Relaxed surfaces of Sr2NiScPO3 (P4/nmm)

Miller indices refer to the conventional cell with roughly a = 4.0 Å, c = 15.1 Å. A slab's termination, or an adsorbate's site, needn't be the most stable one. Unless it was free, the lattice is the bulk crystal's, which may come from another functional.

A (211) slab (12 Ni, 36 O, 12 P, 12 Sc and 24 Sr atoms), relaxed in r2SCAN with the first 36 atoms held:
96
Lattice="9.0168 0 0 -3.6067 15.3512 0 0 0 25.9883" pbc="T T F"
Ni 5.861 0.583 10.965
Sr 4.058 6.912 11.125
Sr -2.254 13.26 11.282
O -0.451 4.91 11.362
Sr 4.058 3.362 11.545
O 2.254 11.712 11.465
Sr -2.254 9.711 11.702
Ni 8.566 0.688 11.861
O 6.763 7.319 11.985
P 0.451 15.03 11.98
Sc 6.763 5.352 12.217
O 2.254 5.016 12.257
Sc 0.451 11.483 12.4
O 4.959 11.818 12.36
P 6.763 1.804 12.637
O 0.451 9.516 12.633
Ni 2.254 0.794 12.756
Sr 0.451 7.123 12.916
Sr 3.156 13.472 13.073
O 4.959 5.122 13.152
Sr 0.451 3.574 13.336
O -1.353 11.924 13.256
Sr 3.156 9.923 13.493
Ni 4.959 0.9 13.652
O 3.156 7.53 13.775
P -3.156 15.242 13.771
O 7.664 5.228 14.048
Sc 3.156 5.563 14.008
Sc 5.861 11.694 14.191
O 1.353 12.03 14.151
P 3.156 2.016 14.428
O 5.861 9.727 14.424
Ni 7.664 1.006 14.547
Sr 5.861 7.335 14.707
O 1.353 5.334 14.943
Sr -0.451 13.684 14.863
Sr 4.825 13.06 7.818
O 6.571 4.706 7.868
O 0.412 11.02 8.033
Sr 2.04 2.83 8.085
P -1.562 14.786 8.321
Sr 4.948 9.27 8.5
Ni 6.798 0.273 8.645
O 0.473 4.359 8.721
Sc 4.936 5.111 8.687
O 3.296 11.465 8.679
O 4.959 7.044 8.871
Sc -1.268 10.964 8.876
P 4.884 1.078 9.02
Sr 1.309 12.888 9.174
Sr -1.4 6.65 9.263
O -1.702 9.09 9.254
O 5.865 11.657 9.424
Ni 0.457 0.279 9.497
Sr 7.554 3.272 9.491
O 3.155 4.393 9.457
Sr 1.378 9.511 9.904
Ni 3.054 0.396 10.05
Sc 1.347 5.156 10.31
O 1.303 7.149 10.344
P 4.056 14.741 10.307
O 5.77 4.805 10.511
Sc 4.03 11.382 10.564
O -0.514 11.569 10.598
O 4.072 9.393 10.785
P 1.346 1.619 10.943
Sr 5.885 3.787 15.029
O 4.052 12.215 14.955
Sr -0.301 10.107 15.153
Ni 1.338 1.131 15.324
P 5.826 0.168 15.538
O -0.573 7.746 15.49
Sc -0.395 5.777 15.837
O 2.389 9.836 15.901
O 3.948 5.469 15.974
P -0.512 2.305 16.148
Sc 2.346 11.802 16.147
O -2.353 12.347 16.103
Ni 4.07 1.332 16.427
Sr 2.346 7.527 16.377
Sr 4.777 13.882 16.688
O 6.771 5.707 16.754
O 0.393 12.129 16.75
Ni 6.601 1.626 16.957
Sr 2.051 3.98 17.009
Sr 4.941 10.168 16.985
P 2.23 0.447 17.284
Sc 5.057 5.728 17.542
O 0.682 6.134 17.547
O 4.915 7.675 17.536
O 3.635 12.057 17.622
Ni 0.386 1.329 17.744
Sc -1.228 11.983 17.652
P 4.953 2.763 17.845
O -1.613 10.111 17.751
Sr -1.256 7.762 17.933

A (111) slab (8 Ni, 24 O, 8 P, 8 Sc and 16 Sr atoms), relaxed in r2SCAN with the first 25 atoms held:
64
Lattice="5.7027 0 0 2.8514 15.5093 0 0 0 26.4861" pbc="T T F"
Ni 4.277 13.937 11.284
Ni 7.128 13.937 11.284
O 5.703 7.217 11.478
Sr 2.851 7.515 11.534
Sc 5.703 9.164 11.842
O 1.426 2.606 12.066
O 4.277 2.606 12.066
Sr 2.851 11.028 12.191
P 5.703 12.675 12.499
P 2.851 14.674 12.873
Sr 2.851 0.811 13.181
O 4.277 9.234 13.306
O 7.128 9.234 13.306
Sc 5.703 2.676 13.529
Sr 2.851 4.325 13.838
O 5.703 4.623 13.894
Ni 4.277 13.412 14.087
Ni 7.128 13.412 14.087
O 2.851 6.693 14.281
Sr 5.703 6.991 14.336
Sc 2.851 8.64 14.645
O 1.426 2.082 14.869
O 4.277 2.082 14.869
Sr 5.703 10.504 14.994
P 2.851 12.151 15.302
O 4.331 9.889 7.812
O 7.074 9.889 7.812
O 5.703 5.462 7.88
Sc 5.703 3.598 7.964
Sr 5.703 8.072 8.197
Sr 2.851 5.397 8.506
Ni 4.289 14.579 8.763
Ni 7.116 14.579 8.763
Sc 2.851 9.538 8.982
Sr 5.703 11.316 9.002
O 2.851 7.51 9.128
O 1.407 3.252 9.195
O 4.296 3.252 9.195
P 2.851 13.339 9.648
P 5.703 15.315 10.135
Sr 5.703 1.369 10.397
O 4.261 9.897 10.636
O 7.144 9.897 10.636
Sc 2.851 3.134 10.708
Sr 5.703 4.901 11.144
O 2.851 5.056 11.115
P 5.703 14.197 15.631
Sr 5.703 0.357 16.102
O 4.218 8.669 16.283
O 7.188 8.669 16.283
Sc 2.851 2.216 16.39
O 2.851 4.201 16.412
Sr 5.703 3.575 16.795
Ni 4.404 12.855 16.828
Ni 7.001 12.855 16.828
Sr 2.851 6.37 16.874
O 5.703 6.277 17.061
Sc 5.703 8.159 17.415
O 1.444 1.549 17.629
O 4.259 1.549 17.629
Sr 2.851 10.314 17.801
P 5.703 11.453 17.918
P 2.851 13.51 18.16
Sr 2.851 0.024 18.638

A (111) slab (8 Ni, 24 O, 8 P, 8 Sc and 16 Sr atoms), relaxed in r2SCAN:
64
Lattice="5.7027 0 0 2.8514 15.5093 0 0 0 26.2371" pbc="T T F"
P 5.703 0.382 7.859
Sr 2.851 1.445 8.045
Sr 5.703 8.036 7.965
O 5.703 5.284 8.078
O 4.324 9.814 8.106
O 7.081 9.814 8.106
Sc 5.703 3.4 8.33
Sr 2.851 5.323 8.863
Ni 4.058 14.599 9.196
Ni 7.348 14.599 9.196
Sc 2.851 9.442 9.277
Sr 5.703 11.205 9.307
O 2.851 7.446 9.424
O 1.512 3.085 9.475
O 4.191 3.085 9.475
P 2.851 13.202 10.319
P 5.703 15.198 10.433
Sr 5.703 1.315 10.923
O 4.238 9.806 10.988
O 7.167 9.806 10.988
Sc 2.851 3.131 11.177
O 2.851 5.071 11.415
Sr 5.703 4.85 11.656
Ni 4.443 13.869 11.674
Ni 6.962 13.869 11.674
Sr 2.851 7.515 11.842
O 5.703 7.157 12.138
Sc 5.703 9.152 12.127
O 1.401 2.595 12.428
O 4.302 2.595 12.428
Sr 2.851 10.964 12.535
P 5.703 12.76 13.106
P 2.851 14.589 13.132
Sr 2.851 0.875 13.702
O 4.302 9.245 13.809
O 7.104 9.245 13.809
Sc 5.703 2.688 14.111
O 5.703 4.683 14.099
Sr 2.851 4.325 14.395
Sr 5.703 6.99 14.581
Ni 4.111 13.48 14.563
Ni 7.295 13.48 14.563
O 2.851 6.769 14.822
Sc 2.851 8.708 15.06
O 1.464 2.034 15.249
O 4.238 2.034 15.249
Sr 5.703 10.525 15.314
P 2.851 12.151 15.804
P 5.703 14.147 15.918
O 2.851 4.393 16.813
O 4.191 8.755 16.762
O 7.214 8.755 16.762
Sr 5.703 0.635 16.931
Sc 2.851 2.398 16.96
Ni 4.496 12.75 17.042
Ni 6.909 12.75 17.042
Sr 2.851 6.517 17.374
Sc 5.703 8.44 17.907
O 1.378 2.026 18.131
O 4.324 2.026 18.131
O 5.703 6.556 18.16
Sr 2.851 10.395 18.193
Sr 5.703 3.804 18.272
P 5.703 11.457 18.378

A (112) slab (8 Ni, 24 O, 8 P, 8 Sc and 16 Sr atoms), relaxed in r2SCAN with the first 26 atoms held:
64
Lattice="5.7027 0 0 0 16.2766 0 0 0 26.0825" pbc="T T F"
Sr 2.851 4.371 11.231
O 0 4.655 11.337
P 0 12.827 11.35
O 1.426 9.298 11.552
O 4.277 9.298 11.552
O 1.426 1.984 11.86
O 4.277 1.984 11.86
O 2.851 6.627 12.075
P 2.851 14.731 12.062
Sr 0 6.911 12.181
Sr 0 0.024 12.649
Sc 2.851 8.482 12.769
Ni 1.426 13.28 13.041
Ni 4.277 13.28 13.041
Sc 2.851 1.801 13.314
Sr 0 10.259 13.433
Sr 0 3.372 13.901
O 2.851 3.656 14.008
P 2.851 11.828 14.02
O 1.426 8.299 14.222
O 4.277 8.299 14.222
O 1.426 0.985 14.531
O 4.277 0.985 14.531
O 0 5.628 14.745
P 0 13.732 14.733
Sr 2.851 5.912 14.852
Sc 2.873 3.799 8.053
Sr 5.665 11.946 8.142
Ni 4.322 15.181 8.102
O 3.014 5.626 8.54
P 2.813 13.937 8.776
Sr 5.649 5.381 8.885
O 1.385 10.31 8.924
O 4.275 10.255 8.907
O 1.436 3.203 9.149
O 4.245 3.093 9.158
Sr 2.786 8.156 9.378
P 0.036 15.748 9.52
O 0.163 7.462 9.671
Sr 2.85 0.978 9.975
Sc 5.695 9.412 10.025
Ni 1.418 14.266 10.428
Ni 4.29 14.252 10.473
Sc 0 2.756 10.637
Sr 2.843 11.209 10.61
Sc 0 7.527 15.445
Sr 2.859 15.351 15.472
Ni 1.413 12.307 15.61
Ni 4.285 12.293 15.654
Sc 0.008 0.871 16.057
Sr 2.853 9.305 16.107
O 5.54 2.82 16.411
P 5.667 10.811 16.563
Sr 2.917 2.127 16.704
O 4.266 7.08 16.933
O 1.457 7.19 16.924
O 1.428 0.028 17.176
Sr 0.054 4.901 17.198
O 4.318 16.25 17.158
P 2.89 12.622 17.306
O 2.688 4.656 17.543
Sr 0.038 14.613 17.941
Sc 2.83 6.484 18.029
Ni 1.381 11.378 17.981

A (211) slab (12 Ni, 36 O, 12 P, 12 Sc and 24 Sr atoms), relaxed in r2SCAN:
96
Lattice="9.0168 0 0 -3.6067 15.3512 0 0 0 26.0419" pbc="T T F"
Sc -1.534 10.998 7.853
O 2.678 11.128 7.874
P 4.753 0.973 8.087
O -1.186 9.2 8.255
Sr 1.591 13.132 8.399
Ni 0.32 0.462 8.526
O 3.05 5.109 8.577
Sr -1.387 6.864 8.603
Sr 7.327 2.943 8.672
O 5.865 11.408 8.686
Sr 1.282 9.494 9.047
O 5.965 4.933 9.234
O -0.374 11.843 9.166
P 3.934 15.028 9.28
Ni 3.135 0.577 9.448
Sc 1.369 5.27 9.413
O 0.881 7.164 9.405
Sc 3.941 11.113 9.372
P 1.313 1.622 9.906
Ni 5.63 0.579 10.045
Sr 4.039 3.524 10.034
O -0.501 4.623 9.957
Sr 4.1 6.818 10.003
O 3.908 9.245 10.058
Sr -2.413 13.288 10.17
O 2.233 11.802 10.458
Sr 6.598 9.689 10.735
O 6.839 7.255 10.86
Ni 8.558 0.744 11.028
Sc 6.778 5.246 11.06
O 2.137 5.151 11.234
P 0.378 14.956 11.165
Sc 0.416 11.63 11.307
O 4.882 11.802 11.274
P 6.718 1.893 11.535
O 0.376 9.649 11.548
Ni 2.124 0.742 11.794
Sr 0.448 7.206 11.929
O 4.953 5.156 11.967
O -1.433 12.024 12.034
Sr 3.167 13.446 12.024
Sr 0.486 3.583 12.194
Sr 3.15 9.946 12.38
Ni 5.051 0.901 12.637
O 3.083 7.531 12.843
P -3.231 15.173 12.837
O 7.78 5.22 12.885
Sc 3.185 5.548 12.961
Sc 5.832 11.71 13.08
P 3.231 2.085 13.205
O 5.934 9.727 13.199
O 1.237 12.038 13.157
Ni 7.572 1.005 13.405
Sr 5.867 7.312 13.662
Sr -0.486 13.675 13.848
Sr 5.85 3.812 14.018
O 1.433 5.234 14.008
Sr -0.448 10.051 14.113
O 4.064 12.102 14.075
Ni 1.482 1.165 14.248
P 5.906 0.014 14.507
O -0.376 7.609 14.494
Sc -0.416 5.628 14.735
O 4.135 5.456 14.767
O -2.137 12.107 14.807
P -0.378 2.302 14.877
Ni 4.065 1.163 15.014
Sc 2.239 12.012 14.982
O 2.178 10.003 15.182
Sr 2.419 7.569 15.307
O 6.784 5.456 15.584
Sr 2.413 3.97 15.872
Ni 6.993 1.328 15.997
O 5.109 8.013 15.984
Sr 4.916 10.44 16.039
Sr 4.978 13.733 16.008
P 2.294 0.285 16.136
O 0.501 12.635 16.085
Ni 0.472 1.33 16.593
O -0.881 10.094 16.637
Sc -1.369 11.988 16.629
Sc 5.075 6.144 16.669
P 5.082 2.229 16.761
O 3.052 12.325 16.808
O 0.374 5.415 16.875
Sr -1.282 7.764 16.995
O 3.151 5.85 17.356
Sr 1.387 10.394 17.439
Sr 1.69 14.315 17.37
Ni 3.287 1.445 17.516
O 5.966 12.149 17.465
Sr 7.426 4.126 17.643
O 1.186 8.058 17.787
P 7.87 0.933 17.955
O 6.338 6.13 18.168
Sc 1.534 6.259 18.189

A (113) slab (10 Ni, 30 O, 10 P, 10 Sc and 20 Sr atoms), relaxed in r2SCAN:
80
Lattice="5.7027 0 0 2.8514 17.4808 0 0 0 27.9813" pbc="T T F"
Sr 5.706 8.825 7.839
Sr 2.921 5.108 7.961
O 1.381 6.969 8.203
O 4.264 7.05 8.242
O 5.224 4.153 8.261
Ni 7.105 11.789 8.269
P 2.92 10.494 8.784
Sc 2.887 16.438 8.826
Sc 5.651 5.872 9.089
O 0.314 0.71 9.49
P 5.657 12.053 9.728
O 4.276 15.548 9.733
Sr 2.777 0.433 9.905
O 7.14 15.831 9.876
Sr 2.82 7.522 10.119
Sr 5.6 3.004 10.353
Sr 2.871 13.46 10.388
O 1.406 5.213 10.478
Ni 4.288 10.49 10.489
Ni 7.107 10.482 10.499
O 4.245 5.496 10.652
O 3.101 2.504 10.865
P 5.71 8.882 11.158
Sc 5.692 15.084 11.229
Sc 2.872 4.337 11.588
P 2.832 10.783 12.18
Sr 2.884 16.582 12.217
O 5.542 16.875 12.161
O 4.261 14.186 12.33
O 7.149 14.257 12.342
Sr 5.72 5.984 12.529
Ni 1.509 9.119 12.808
Ni 4.187 9.137 12.763
Sr 5.699 12.152 12.938
O 1.478 3.933 13.081
O 4.277 4.021 13.12
O 5.573 1.19 13.387
Sr 2.924 1.571 13.366
P 2.87 7.523 13.532
Sc 2.845 13.798 13.853
Sc 5.709 3.025 14.128
P 5.684 9.3 14.45
Sr 5.63 15.252 14.615
O 2.981 15.633 14.595
O 4.277 12.802 14.861
O 7.076 12.89 14.9
Sr 2.856 4.671 15.043
Ni 1.342 7.704 15.174
Ni 4.367 7.686 15.218
Sr 2.834 10.839 15.452
O 1.405 2.566 15.639
O 4.293 2.637 15.652
Sr 5.67 0.241 15.764
P 5.722 6.04 15.801
O 5.864 17.429 15.82
Sc 5.682 12.486 16.393
Sc 2.862 1.739 16.752
P 2.844 7.941 16.823
O 5.453 14.319 17.117
O 4.309 11.327 17.33
Ni 1.447 6.341 17.483
Ni 4.266 6.333 17.493
O 7.148 11.61 17.503
Sr 5.683 3.363 17.593
Sr 2.954 13.819 17.629
Sr 5.734 9.301 17.862
O 1.414 0.992 18.105
Sr 5.777 16.39 18.076
O 4.278 1.275 18.248
P 2.897 4.77 18.253
O 8.24 16.113 18.492
Sc 2.903 10.951 18.892
Sc 5.667 0.385 19.155
P 5.634 6.329 19.197
Ni 1.449 5.034 19.713
O 4.29 9.773 19.739
O 3.33 12.67 19.72
O 7.173 9.854 19.779
Sr 5.633 11.715 20.02
Sr 2.848 7.998 20.143
